Relaxed point defects in AgIn3As2S2 (P-4m2)

Each is one defect in a periodic cell, named by the atoms that it adds and removes. Nearby atoms may have rearranged, and its site needn't be the most stable one. Unless it was free, the lattice is the bulk crystal's, which may come from another functional.

Ag in place of one As atom (Ag9As15In24S16, charge +1, atomic moments summing to 0.6 μB), relaxed in r2SCAN+rVV10:
64
Lattice="-8.4099 -8.4099 0 8.4099 -8.4099 0 0 -8.4099 11.8305" pbc="T T T"
Ag -0.004 -8.413 0.007
Ag -0.005 -4.201 0.009
Ag 4.209 -12.629 0.097
Ag -4.204 -8.409 0.097
S -2.184 -12.522 1.273
S 6.229 -8.509 1.273
S 2.051 -12.59 1.383
S -6.363 -8.438 1.384
S -2.083 -8.417 1.457
S 2.064 -8.422 1.467
S -2.083 -4.205 1.461
S 2.064 -4.198 1.47
In -1.998 -14.721 2.459
In 2.012 -14.719 2.686
In -2.093 -10.535 2.82
In 6.32 -10.495 2.821
In -2.108 -6.312 2.839
In -6.32 -10.504 2.851
In 2.092 -10.524 2.851
In 2.171 -6.312 2.852
As -4.008 -14.718 4.259
As 4.106 -14.716 4.306
As -0.006 -18.797 4.409
Ag -0.118 -14.707 4.395
As -0.007 -10.647 4.407
As -4.196 -10.507 4.353
As 4.215 -10.511 4.352
As 0.024 -6.311 4.372
In 0.004 -20.989 5.912
In -4.172 -16.786 5.859
In -4.172 -12.644 5.851
In 4.209 -12.625 5.878
In 0.004 -8.453 5.91
In -4.203 -8.393 5.884
In 0.042 -16.784 6.143
In 0.038 -12.643 6.161
As -6.274 -12.644 7.418
As 6.306 -12.63 7.446
As -2.103 -8.403 7.448
As 2.134 -8.393 7.421
As -2.148 -16.802 7.521
As 2.197 -16.832 7.547
As -2.156 -12.639 7.523
As 2.202 -12.617 7.549
In -2.087 -18.952 9.005
In 2.15 -18.992 9.009
In -6.299 -14.723 9
In 6.324 -14.72 9.008
In -2.09 -10.491 9.008
In 2.152 -10.458 9.01
In -2.137 -14.722 9.093
In 2.135 -14.726 9.079
S 0.015 -23.127 10.393
S 4.233 -18.997 10.421
S -4.174 -18.856 10.419
S 0.032 -18.893 10.358
S 0.006 -14.717 10.42
S 4.248 -14.722 10.446
S 0.033 -10.546 10.357
S -4.244 -14.724 10.464
Ag -0.039 -20.989 11.768
Ag 4.061 -16.877 11.759
Ag 4.059 -12.566 11.759
Ag -0.038 -8.446 11.764

Ag in place of one As atom (Ag9As15In24S16, charge -1, atomic moments summing to 0.6 μB), loosely relaxed in r2SCAN+rVV10:
64
Lattice="-8.4099 -8.4099 0 8.4099 -8.4099 0 0 -8.4099 11.8305" pbc="T T T"
Ag 4.179 -12.567 0.026
Ag 0 -12.576 0.052
Ag 4.123 -8.356 0.055
S -2.157 -12.368 1.364
S -6.22 -8.561 1.371
S 6.265 -8.649 1.396
S -2.1 -4.319 1.406
S 2.098 -12.61 1.474
S -2.075 -8.37 1.453
S 2.062 -8.446 1.516
S 2.08 -4.253 1.475
Ag -0.2 -16.289 2.767
In 1.969 -14.751 2.827
In 6.297 -10.667 2.809
In -6.307 -10.581 2.885
In 2.07 -10.538 2.924
In -2.076 -10.404 2.889
In -2.13 -6.325 2.885
In 2.173 -6.331 2.897
In -1.67 -14.101 3.13
As -4.034 -14.686 4.315
As -0.025 -18.731 4.414
As 4.113 -14.723 4.371
As -4.195 -10.515 4.417
As 4.22 -10.527 4.396
As 0.012 -6.31 4.405
As -0.018 -10.712 4.487
In 0.09 -16.166 5.767
In -0.024 -20.945 5.926
In -4.104 -16.778 5.9
In -0.156 -13.128 5.866
In 4.116 -12.625 5.946
In 0.018 -8.485 5.939
In 4.175 -16.812 5.962
In -4.216 -12.649 5.951
As -1.978 -16.784 7.407
As 1.98 -12.643 7.429
As 2.16 -8.391 7.436
As 2.058 -16.81 7.46
As -6.336 -12.615 7.482
As -2.141 -12.61 7.534
As 6.269 -12.628 7.453
As -2.095 -8.399 7.483
In -2.058 -18.899 8.939
In 2.113 -10.527 8.937
In 2.099 -18.909 9.004
In -6.327 -14.727 9.022
In -2.147 -14.74 9.021
In 2.127 -14.715 9.005
In 6.324 -14.709 9.033
In -2.11 -10.499 9.036
S -4.176 -18.926 10.319
S 0.002 -23.122 10.45
S 0.002 -18.921 10.391
S 4.189 -18.884 10.423
S -4.242 -14.71 10.435
S -0.001 -14.731 10.39
S 4.22 -14.699 10.426
S 0.032 -10.555 10.362
Ag -4.107 -16.861 11.769
Ag 0.034 -16.815 11.82
Ag 0.024 -12.636 11.821
Ag 4.127 -12.57 11.824
Ag 0.012 -8.474 11.788

Ag in place of one As atom (Ag9As15In24S16, charge -3, atomic moments summing to 0.6 μB), loosely relaxed in r2SCAN+rVV10:
64
Lattice="-8.4099 -8.4099 0 8.4099 -8.4099 0 0 -8.4099 11.8305" pbc="T T T"
Ag 4.18 -12.598 0.013
Ag -4.253 -8.411 0.046
Ag 4.191 -8.341 0.047
Ag 0.004 -4.286 0.068
Ag 0.027 -12.552 0.171
S 6.334 -8.779 1.284
S -2.159 -12.369 1.42
S -2.11 -8.354 1.424
S -2.122 -4.339 1.442
S 2.146 -12.498 1.529
S -6.321 -8.629 1.46
S 2.079 -8.391 1.459
S 2.11 -4.315 1.468
Ag -0.152 -16.127 2.431
In 6.334 -10.667 2.837
In -6.32 -10.639 2.875
In -2.069 -10.372 2.891
In 2.097 -10.426 2.919
In 2.168 -6.35 2.935
In -2.149 -6.344 2.917
In 1.67 -14.379 3.269
In -1.607 -14.049 3.304
As -4.04 -14.745 4.317
As -0.004 -18.831 4.436
As 4.096 -14.762 4.359
As -4.195 -10.539 4.422
As 4.236 -10.535 4.418
As 0 -6.277 4.415
As 0.009 -10.513 4.475
In 0.105 -16.228 5.554
In -0.145 -13.027 5.624
In -4.098 -16.8 5.949
In -4.196 -12.693 5.939
In 4.141 -12.678 5.94
In -0.027 -20.956 5.956
In 4.151 -16.829 5.98
In 0.017 -8.391 5.971
As 2 -16.851 7.439
As -1.92 -16.818 7.387
As 1.952 -12.661 7.362
As -6.315 -12.636 7.493
As -2.077 -12.627 7.474
As 6.266 -12.627 7.492
As -2.106 -8.42 7.513
As 2.153 -8.407 7.483
In 2.095 -14.734 8.944
In 2.123 -10.59 8.927
In -2.079 -18.884 8.973
In 2.111 -18.915 9.009
In -2.11 -14.756 8.967
In -6.308 -14.731 9.042
In 6.311 -14.72 9.044
In -2.115 -10.56 9.024
S 0.032 -10.667 10.341
S 0.005 -18.96 10.401
S -4.2 -18.898 10.351
S 4.197 -18.898 10.429
S -4.2 -14.726 10.42
S 0.002 -14.745 10.385
S 4.185 -14.695 10.396
S 0.004 -23.075 10.462
Ag 0.101 -8.509 11.556
Ag -0.003 -16.843 11.815
Ag 4.173 -12.577 11.815

Ag in place of one In atom (Ag9As16In23S16, charge -2), relaxed in r2SCAN+rVV10:
64
Lattice="-8.4099 -8.4099 0 8.4099 -8.4099 0 0 -8.4099 11.8305" pbc="T T T"
Ag 0.002 -16.823 0.035
Ag 0.007 -12.611 0.004
Ag 0.003 -4.209 0.003
S -2.11 -12.583 1.422
S 2.111 -12.581 1.426
S -2.1 -8.412 1.415
S 2.101 -8.41 1.42
S 6.297 -8.413 1.449
S -2.112 -4.239 1.423
S 2.11 -4.238 1.423
S -6.3 -8.41 1.452
In -2.033 -14.689 2.836
In 2.049 -14.686 2.841
In -6.361 -10.543 2.839
In -2.112 -10.499 2.834
In 2.127 -10.497 2.84
In 6.374 -10.543 2.84
In -2.111 -6.324 2.832
In 2.126 -6.321 2.838
As 0.008 -18.865 4.397
As 0.008 -14.788 4.398
As -4.173 -14.731 4.362
As 4.19 -14.73 4.362
As -4.221 -10.5 4.362
As 0.004 -10.502 4.359
As 4.236 -10.5 4.368
As 0.005 -6.325 4.357
Ag -0.016 -16.829 5.903
In -0.003 -12.658 5.857
In -4.208 -12.617 5.909
In 4.202 -12.617 5.913
In -0.005 -8.414 5.923
In -0.004 -4.172 5.859
In -4.145 -16.817 5.971
In 4.134 -16.818 5.966
As -2.019 -16.82 7.44
As 2.002 -16.821 7.423
As -6.322 -12.605 7.458
As -2.093 -12.63 7.457
As 2.087 -12.629 7.458
As 6.317 -12.6 7.461
As -2.112 -8.41 7.458
As 2.101 -8.411 7.461
In -2.13 -18.869 8.991
In 2.121 -18.869 8.978
In -2.128 -14.769 8.988
In 2.118 -14.775 8.98
In -6.318 -14.71 8.994
In 6.316 -14.708 8.992
In -2.095 -10.523 8.989
In 2.093 -10.523 8.992
S -0.002 -23.133 10.404
S -4.234 -18.934 10.405
S 0.001 -18.939 10.379
S 4.227 -18.929 10.393
S -4.233 -14.707 10.402
S -0.001 -14.702 10.381
S 4.227 -14.715 10.394
S -0.002 -10.509 10.399
Ag -4.214 -16.819 11.825
Ag 0.008 -16.821 11.79
Ag 4.22 -16.823 11.823
Ag -4.201 -12.61 11.828
Ag 4.208 -12.624 11.828

In in place of one S atom (Ag8As16In25S15, charge +1), relaxed in r2SCAN+rVV10:
64
Lattice="-8.4099 -8.4099 0 8.4099 -8.4099 0 0 -8.4099 11.8305" pbc="T T T"
Ag -0.006 -8.781 0.289
Ag -0.009 -3.826 0.291
S -2.074 -12.602 1.41
S 2.056 -12.604 1.399
S -6.357 -8.41 1.402
S -2.163 -8.396 1.402
S 2.157 -8.42 1.409
S 6.338 -8.421 1.41
S -2.164 -4.211 1.406
S 2.154 -4.188 1.412
In -2.079 -14.717 2.792
In 2.072 -14.711 2.782
In 2.115 -10.55 2.83
In -6.296 -10.466 2.831
In -2.093 -10.536 2.825
In 6.317 -10.482 2.833
In -2.115 -6.304 2.84
In 2.111 -6.306 2.811
As -4.191 -14.711 4.315
As 4.174 -14.711 4.325
As 0.004 -6.302 4.328
As 0.01 -18.88 4.369
As 0.002 -14.717 4.353
As 0.008 -10.552 4.366
As -4.195 -10.493 4.357
As 4.212 -10.518 4.361
In -4.2 -16.799 5.884
In 4.195 -16.791 5.902
In -4.2 -12.619 5.879
In 4.195 -12.631 5.901
In -0.001 -8.427 5.86
In -0.002 -4.182 5.868
In -0.002 -16.777 5.962
In -0.003 -12.656 5.96
As -6.316 -12.609 7.41
As 6.319 -12.613 7.421
As -2.087 -8.408 7.417
As 2.091 -8.411 7.41
As -2.137 -16.741 7.481
As 2.128 -16.733 7.507
As -2.137 -12.689 7.478
As 2.126 -12.7 7.506
In -2.145 -18.898 8.923
In 2.147 -18.907 8.928
In -6.405 -14.715 8.934
In 6.436 -14.717 8.946
In -2.144 -10.533 8.918
In 2.142 -10.526 8.927
In -2.358 -14.714 9.184
In 2.405 -14.716 9.215
S -0.001 -18.863 10.295
S -0.003 -10.566 10.294
S 0.02 -23.122 10.422
S -4.203 -18.919 10.363
S 4.21 -18.928 10.363
S -4.468 -14.72 10.454
S 4.508 -14.717 10.486
In 0.008 -14.713 10.706
Ag -0.012 -20.946 11.748
Ag -0.011 -8.482 11.743
Ag -4.163 -20.985 11.81
Ag 4.147 -21.005 11.806
Ag 4.251 -16.862 11.804
Ag -4.267 -16.847 11.807

In in place of one S atom (Ag8As16In25S15, charge +3), relaxed in r2SCAN+rVV10:
64
Lattice="-8.4099 -8.4099 0 8.4099 -8.4099 0 0 -8.4099 11.8305" pbc="T T T"
Ag 0.004 -8.774 0.407
Ag 0.002 -3.846 0.411
S -2.075 -12.621 1.407
S 2.123 -12.618 1.365
S -6.283 -8.403 1.366
S 2.189 -8.384 1.419
S 6.338 -8.398 1.399
S 2.191 -4.229 1.418
S -2.172 -8.313 1.517
S -2.176 -4.298 1.518
In 2.09 -14.714 2.742
In -2.128 -14.717 2.802
In -2.087 -10.591 2.849
In -6.288 -10.479 2.773
In 2.12 -10.544 2.775
In 6.324 -10.426 2.842
In 2.102 -6.306 2.85
In -2.149 -6.305 3.108
As 0.033 -18.918 4.331
As 0.002 -14.717 4.298
As -4.211 -10.493 4.325
As 0.034 -10.515 4.334
As 4.201 -10.531 4.322
As -4.205 -14.716 4.369
As 4.077 -14.72 4.443
As 0.044 -6.306 4.437
In -0.005 -20.979 5.925
In 0.004 -16.786 5.851
In -4.246 -12.591 5.877
In 0.006 -12.649 5.851
In 4.189 -12.576 5.927
In -4.221 -8.451 5.933
In -0.005 -8.452 5.925
In 4.158 -8.435 5.875
As -2.107 -16.905 7.397
As -2.102 -12.531 7.399
As 2.059 -16.89 7.49
As -6.321 -12.586 7.469
As 2.062 -12.554 7.487
As 6.303 -12.612 7.463
As 2.086 -8.45 7.469
As -2.105 -8.414 7.466
In -2.534 -14.718 8.645
In 2.646 -14.723 8.695
In -6.478 -14.723 8.93
In -2.149 -18.95 9.027
In 6.417 -14.717 8.994
In -2.144 -10.487 9.03
In 2.116 -18.964 9.088
In 2.116 -10.486 9.086
S -4.366 -14.717 10.307
S -0.036 -18.842 10.404
S 4.346 -14.715 10.431
S -0.033 -10.594 10.408
S -0.007 -23.124 10.47
S 4.212 -18.955 10.452
S -4.199 -18.887 10.451
In -1.231 -14.72 11.411
Ag -4.13 -21.002 11.8
Ag 0.02 -20.956 11.8
Ag 4.276 -16.839 11.799
Ag -4.159 -16.74 11.791
Ag -4.163 -12.694 11.79
Ag 0.029 -8.475 11.796

In in place of one S atom (Ag8As16In25S15, charge -1), relaxed in r2SCAN+rVV10:
64
Lattice="-8.4099 -8.4099 0 8.4099 -8.4099 0 0 -8.4099 11.8305" pbc="T T T"
Ag -0.063 -3.524 0.35
Ag -0.062 -9.09 0.352
S -2.075 -12.599 1.414
S 2.091 -12.641 1.401
S 2.178 -8.649 1.36
S -2.215 -8.495 1.445
S -6.322 -8.375 1.403
S 6.335 -8.418 1.417
S -2.213 -4.113 1.449
S 2.179 -3.957 1.359
In 1.877 -6.302 2.417
In -2.151 -14.712 2.812
In 2.041 -14.711 2.797
In -2.086 -6.304 2.764
In -2.105 -10.577 2.893
In 2.182 -10.629 2.876
In -6.23 -10.387 2.877
In 6.305 -10.439 2.896
As -4.397 -14.712 4.131
As -0.044 -14.717 4.349
As 4.194 -14.713 4.268
As 0.022 -6.304 4.279
As 0.038 -18.865 4.379
As 0.039 -10.566 4.378
As -4.17 -10.527 4.452
As 4.238 -10.486 4.454
In 0.008 -8.413 5.845
In 0.008 -4.198 5.849
In 4.197 -16.757 5.902
In -4.203 -16.684 5.865
In -4.204 -12.736 5.863
In 4.193 -12.669 5.9
In -0.014 -16.781 5.978
In -0.015 -12.653 5.977
As -6.312 -12.653 7.409
As 6.329 -12.651 7.407
As -2.078 -8.372 7.407
As 2.098 -8.377 7.408
As 2.13 -16.683 7.477
As -2.136 -16.641 7.5
As -2.138 -12.789 7.499
As 2.126 -12.755 7.477
In -2.169 -18.874 8.811
In 2.148 -18.884 8.836
In -2.168 -10.558 8.813
In 2.148 -10.556 8.838
In -6.349 -14.721 9.004
In 6.425 -14.717 9.01
In 2.089 -14.721 9.339
In -1.968 -14.715 9.431
S -0.02 -18.928 10.18
S -0.019 -10.499 10.182
S -4.205 -18.923 10.293
S 4.205 -18.915 10.293
S -4.33 -14.714 10.42
S 4.418 -14.716 10.423
S 0.041 -23.121 10.463
In 0.173 -14.715 11.478
Ag 4.159 -20.984 11.732
Ag -4.257 -16.854 11.73
Ag -4.134 -20.997 11.753
Ag 0.007 -20.894 11.777
Ag 4.277 -16.843 11.755
Ag 0.004 -8.528 11.776

In in place of one S atom (Ag8As16In25S15, charge -3), relaxed in r2SCAN+rVV10:
64
Lattice="-8.4099 -8.4099 0 8.4099 -8.4099 0 0 -8.4099 11.8305" pbc="T T T"
Ag 0.09 -9.173 0.365
Ag 0.087 -3.438 0.37
S -2.176 -8.937 1.303
S -2.184 -3.666 1.299
S -2.045 -12.708 1.373
S 6.37 -8.308 1.373
S 2.1 -12.63 1.465
S 2.201 -8.545 1.473
S -6.311 -8.39 1.464
S 2.203 -4.062 1.47
In -2.105 -6.3 1.959
In -2.091 -14.713 2.809
In 1.902 -6.302 2.764
In 2.153 -14.716 2.913
In -2.118 -10.752 2.907
In 2.17 -10.597 2.931
In -6.239 -10.421 2.93
In 6.29 -10.264 2.906
As 4.481 -14.716 4.066
As -4.282 -14.715 4.232
As -0.291 -6.303 4.165
As 0.015 -18.853 4.418
As -0.011 -14.715 4.385
As 0.016 -10.578 4.419
As -4.164 -10.541 4.492
As 4.245 -10.474 4.491
In 4.192 -16.662 5.814
In 4.197 -12.766 5.806
In -0.036 -8.343 5.793
In -0.031 -4.266 5.798
In -4.202 -16.707 5.933
In -4.199 -12.72 5.928
In 0.018 -16.777 6.024
In 0.02 -12.655 6.027
As -6.352 -12.674 7.389
As 6.302 -12.647 7.398
As -2.109 -8.375 7.399
As 2.052 -8.353 7.386
As -2.128 -16.663 7.532
As 2.164 -16.617 7.504
As -2.127 -12.769 7.532
As 2.17 -12.817 7.499
In -2.193 -18.897 8.845
In 2.13 -18.871 8.761
In 2.131 -10.565 8.759
In -2.191 -10.535 8.847
In -6.396 -14.72 9.015
In 6.359 -14.717 8.997
In -1.98 -14.717 9.436
In 1.958 -14.715 9.448
S -0.001 -18.961 10.15
S 0.001 -10.474 10.15
S -4.265 -18.928 10.275
S 4.146 -18.903 10.276
S -4.371 -14.716 10.417
S 4.356 -14.714 10.43
S -0.013 -23.124 10.463
In -0.018 -14.713 11.635
Ag -4.147 -20.983 11.775
Ag 4.158 -20.997 11.767
Ag 0.065 -20.895 11.779
Ag 4.263 -16.85 11.783
Ag -4.246 -16.84 11.778
Ag 0.065 -8.537 11.773

In in place of one S atom (Ag8As16In25S15, charge -2, atomic moments summing to 0.6 μB), relaxed in r2SCAN+rVV10:
64
Lattice="-8.4099 -8.4099 0 8.4099 -8.4099 0 0 -8.4099 11.8305" pbc="T T T"
Ag 0.044 -9.149 0.347
Ag 0.042 -3.458 0.355
S -2.201 -8.762 1.349
S -2.072 -12.658 1.382
S 2.078 -12.62 1.449
S 2.175 -8.521 1.439
S -6.336 -8.397 1.446
S 6.34 -8.359 1.38
S 2.177 -4.087 1.439
S -2.205 -3.844 1.352
In -1.868 -6.303 2.223
In -2.048 -14.714 2.782
In 2.023 -6.303 2.752
In 2.168 -14.715 2.872
In -2.152 -10.68 2.894
In 2.145 -10.58 2.901
In -6.265 -10.435 2.899
In 6.259 -10.334 2.895
As 4.466 -14.716 4.086
As -4.215 -14.714 4.242
As -0.096 -6.304 4.251
As -0.005 -18.858 4.391
As 0.023 -14.717 4.365
As -0.007 -10.573 4.392
As -4.203 -10.532 4.473
As 4.208 -10.48 4.476
In 4.192 -16.676 5.82
In 4.194 -12.75 5.813
In -0.029 -8.395 5.833
In -0.028 -4.214 5.837
In -4.2 -16.719 5.929
In -4.199 -12.704 5.92
In 0.006 -16.779 5.998
In 0.006 -12.654 5.999
As -6.342 -12.668 7.403
As 6.292 -12.645 7.402
As -2.116 -8.377 7.402
As 2.064 -8.36 7.404
As -2.126 -16.666 7.518
As 2.15 -16.629 7.487
As -2.128 -12.765 7.516
As 2.153 -12.807 7.483
In -2.188 -18.889 8.842
In 2.145 -18.869 8.78
In 2.145 -10.571 8.781
In -2.188 -10.543 8.843
In -6.4 -14.72 9.023
In 6.364 -14.717 8.997
In -2.008 -14.714 9.407
In 1.977 -14.716 9.429
S -0.002 -18.953 10.154
S -0.003 -10.483 10.154
S -4.247 -18.925 10.289
S 4.163 -18.912 10.29
S -4.372 -14.716 10.421
S 4.355 -14.715 10.422
S -0.02 -23.122 10.466
In -0.041 -14.712 11.572
Ag -4.158 -20.987 11.759
Ag 4.127 -21 11.767
Ag 0.034 -20.89 11.777
Ag -4.28 -16.839 11.77
Ag 4.249 -16.849 11.762
Ag 0.032 -8.538 11.768

In in place of one As atom (Ag8As15In25S16, charge -2), loosely relaxed in r2SCAN+rVV10:
64
Lattice="-8.4099 -8.4099 0 8.4099 -8.4099 0 0 -8.4099 11.8305" pbc="T T T"
Ag -8.38 -8.418 0.048
Ag 4.112 -8.34 0.014
Ag 4.107 -4.281 0.014
Ag 0.029 -12.609 0.054
S -2.159 -12.515 1.326
S 2.195 -12.524 1.339
S -6.219 -8.506 1.34
S 6.254 -8.51 1.326
S -2.066 -8.377 1.447
S -2.067 -4.239 1.446
S 2.057 -8.383 1.464
S 2.054 -4.237 1.464
In -2.012 -14.717 2.669
In 2.023 -14.718 2.689
In -6.307 -10.521 2.823
In -2.093 -10.496 2.811
In 2.104 -10.509 2.822
In 6.317 -10.529 2.81
In -2.102 -6.307 2.888
In 2.106 -6.31 2.903
As -4.146 -14.719 4.31
As 4.162 -14.717 4.312
As 0.002 -19.018 4.365
In 0 -14.722 4.44
As -4.197 -10.513 4.366
As 4.213 -10.511 4.365
As 0.002 -10.43 4.366
As -0.003 -6.312 4.402
In -0.031 -16.926 5.935
In -4.189 -16.791 5.9
In 4.168 -16.791 5.899
In -4.184 -12.645 5.897
In 4.169 -12.643 5.897
In -0.029 -12.522 5.939
In -0.009 -8.387 5.952
In -0.005 -4.239 5.954
As -2.127 -16.897 7.517
As 2.093 -16.885 7.492
As -6.29 -12.619 7.473
As 2.096 -12.554 7.493
As 6.28 -12.618 7.47
As -2.125 -12.547 7.518
As -2.131 -8.412 7.471
As 2.115 -8.409 7.474
In -2.087 -14.723 8.944
In 2.081 -14.72 8.935
In 2.142 -18.945 9.049
In -6.311 -14.718 9.009
In 6.312 -14.72 9.005
In 2.14 -10.494 9.049
In -2.132 -18.96 9.068
In -2.132 -10.482 9.065
S 4.182 -14.72 10.349
S 0.001 -23.127 10.416
S 0.007 -18.933 10.396
S -4.185 -14.722 10.364
S 0.001 -14.72 10.365
S 0.006 -10.507 10.395
S -4.205 -18.957 10.469
S 4.206 -18.892 10.468
Ag -4.105 -16.798 11.792
Ag 0.005 -16.816 11.801
Ag -4.101 -12.642 11.788
Ag 0.004 -12.624 11.796

In in place of one As atom (Ag8As15In25S16, charge -1, atomic moments summing to 0.6 μB), loosely relaxed in r2SCAN+rVV10:
64
Lattice="-8.4099 -8.4099 0 8.4099 -8.4099 0 0 -8.4099 11.8305" pbc="T T T"
Ag 0.035 -12.611 0.046
Ag -8.374 -8.416 0.039
Ag 4.082 -8.333 0.043
Ag 4.08 -4.284 0.044
S -2.158 -12.537 1.311
S 2.207 -12.537 1.319
S -6.209 -8.484 1.324
S 6.254 -8.497 1.308
S -2.055 -8.4 1.449
S 2.029 -8.397 1.476
S -2.054 -4.221 1.451
S 2.028 -4.216 1.478
In -2.075 -14.723 2.655
In 2.09 -14.711 2.671
In -6.304 -10.489 2.816
In -2.099 -10.525 2.8
In 2.107 -10.534 2.813
In 6.311 -10.507 2.801
In -2.079 -6.311 2.86
In 2.081 -6.307 2.89
As -4.176 -14.719 4.301
As 4.197 -14.718 4.299
As -0.002 -18.894 4.376
In 0.004 -14.723 4.361
As -0.001 -10.551 4.373
As -4.198 -10.513 4.356
As 4.212 -10.51 4.355
As -0.007 -6.312 4.416
In -0.007 -21.007 5.937
In 4.191 -16.792 5.877
In -4.207 -12.642 5.875
In 4.192 -12.641 5.873
In -0.007 -8.438 5.934
In 4.203 -8.383 5.88
In -0.034 -16.864 6.08
In -0.026 -12.58 6.081
As -2.176 -16.875 7.541
As 2.141 -16.868 7.508
As -6.297 -12.621 7.461
As -2.173 -12.571 7.535
As 2.145 -12.579 7.509
As 6.287 -12.618 7.458
As -2.123 -8.414 7.457
As 2.112 -8.413 7.462
In 2.138 -18.96 9.046
In -6.323 -14.721 9.002
In -2.12 -14.722 9
In 2.114 -14.724 8.98
In 6.323 -14.722 8.996
In 2.136 -10.486 9.044
In -2.128 -18.976 9.066
In -2.127 -10.47 9.058
S -0.001 -23.126 10.409
S 0.009 -18.935 10.391
S -4.218 -14.72 10.393
S 0.004 -14.717 10.364
S 4.212 -14.719 10.375
S 0.007 -10.504 10.387
S -4.206 -18.98 10.458
S 4.208 -18.866 10.455
Ag -4.083 -16.827 11.774
Ag 0.002 -16.816 11.781
Ag -4.074 -12.61 11.769
Ag 0.002 -12.619 11.781

In in place of one Ag atom (Ag7As16In25S16, charge +2), loosely relaxed in r2SCAN+rVV10:
64
Lattice="-8.4099 -8.4099 0 8.4099 -8.4099 0 0 -8.4099 11.8305" pbc="T T T"
Ag -4.203 -12.614 0.006
Ag -0.003 -12.637 0.018
Ag 4.205 -12.601 -0.001
In -8.406 -8.41 0.007
Ag 4.216 -8.395 0
Ag -0.012 -4.174 0.026
S -2.108 -12.602 1.412
S 2.101 -12.603 1.408
S -6.357 -8.409 1.411
S -2.121 -8.411 1.409
S 2.115 -8.411 1.402
S 6.366 -8.41 1.414
S -2.114 -4.218 1.415
S 2.099 -4.216 1.407
In -2.092 -10.498 2.808
In 2.096 -10.499 2.802
In -2.095 -6.325 2.807
In 2.099 -6.322 2.8
In -2.093 -14.624 2.868
In 2.102 -14.625 2.864
In -6.309 -10.603 2.863
In 6.315 -10.605 2.869
As 0.005 -6.304 4.348
As 0.005 -18.92 4.385
As -4.215 -14.72 4.354
As 0.005 -14.72 4.386
As 4.218 -14.722 4.358
As -4.191 -10.505 4.357
As 0.004 -10.511 4.351
As 4.192 -10.506 4.354
In -4.187 -16.818 5.913
In -0.005 -16.821 5.947
In 4.173 -16.818 5.917
In -4.21 -12.613 5.916
In -0.005 -12.592 5.921
In 4.2 -12.613 5.916
In -0.002 -8.406 5.889
In -0.004 -4.225 5.924
As -2.106 -8.41 7.441
As 2.1 -8.41 7.446
As -2.106 -16.817 7.486
As 2.096 -16.819 7.489
As -6.314 -12.605 7.48
As -2.101 -12.624 7.476
As 2.095 -12.625 7.477
As 6.309 -12.603 7.477
In -2.086 -18.915 9.031
In 2.088 -18.916 9.034
In -6.213 -14.725 8.971
In -2.084 -14.72 9.032
In 2.084 -14.721 9.033
In 6.215 -14.725 8.966
In -2.195 -10.504 8.967
In 2.197 -10.507 8.969
S -0.003 -23.191 10.414
S -4.19 -18.925 10.425
S 0.001 -18.948 10.43
S 4.195 -18.912 10.424
S -4.189 -14.708 10.425
S 0 -14.685 10.433
S 4.194 -14.711 10.42
S -0.002 -10.447 10.411
Ag -4.196 -16.816 11.806
Ag -0.001 -16.816 11.824
